Relaxed surfaces of TiO2 (P42/mnm)

Miller indices refer to the conventional cell with roughly a = 4.6 Å, c = 3.0 Å. A slab's termination, or an adsorbate's site, needn't be the most stable one. Unless it was free, the lattice is the bulk crystal's, which may come from another functional.

A (100) slab with OH added as an adsorbate (HO33Ti16, net moment 1 μB), relaxed in HSE06+D4 with the first 24 atoms held:
50
Lattice="5.9073 4.5968 0 -5.9073 4.5968 0 0 0 23.3916" pbc="T T F"
O -4.43 3.912 6.051
O -1.477 3.912 6.051
O 1.477 3.912 6.051
O 4.43 3.912 6.051
Ti -2.954 4.412 7.022
Ti 0 4.412 7.022
Ti 2.954 4.412 7.022
Ti 0 9.009 7.022
O -4.43 5.616 7.806
O -1.477 5.616 7.806
O 1.477 5.616 7.806
O 4.43 5.616 7.806
O -2.954 3.231 8.412
O 0 3.231 8.412
O 2.954 3.231 8.412
O 0 7.827 8.412
Ti -1.477 2.152 9.26
Ti 1.477 2.152 9.26
Ti -1.477 6.748 9.26
Ti 1.477 6.748 9.26
O 0 1.364 10.153
O -2.954 5.961 10.153
O 0 5.961 10.153
O 2.954 5.961 10.153
O -4.446 3.648 10.685
O -1.452 3.673 10.676
O 1.485 3.668 10.715
O 4.413 3.661 10.709
Ti -2.944 4.404 11.551
Ti 0.025 4.476 11.588
Ti 2.921 4.478 11.629
Ti -0.017 9.005 11.564
O -4.441 5.469 12.423
O -1.487 5.495 12.413
O 1.488 5.507 12.463
O 4.436 5.478 12.452
O -2.904 3.255 12.944
O -0.008 3.283 12.996
O -0.027 7.855 13.013
O 2.947 3.284 13.052
Ti -1.458 2.11 13.768
Ti 1.464 2.087 13.75
Ti -1.5 6.662 13.774
Ti 1.429 6.772 13.915
O 0.012 1.614 14.743
O -2.98 6.081 14.718
O -0.042 6.118 14.737
O 2.978 6.256 14.802
H -3.581 4.394 15.211
O -4.153 3.605 15.383
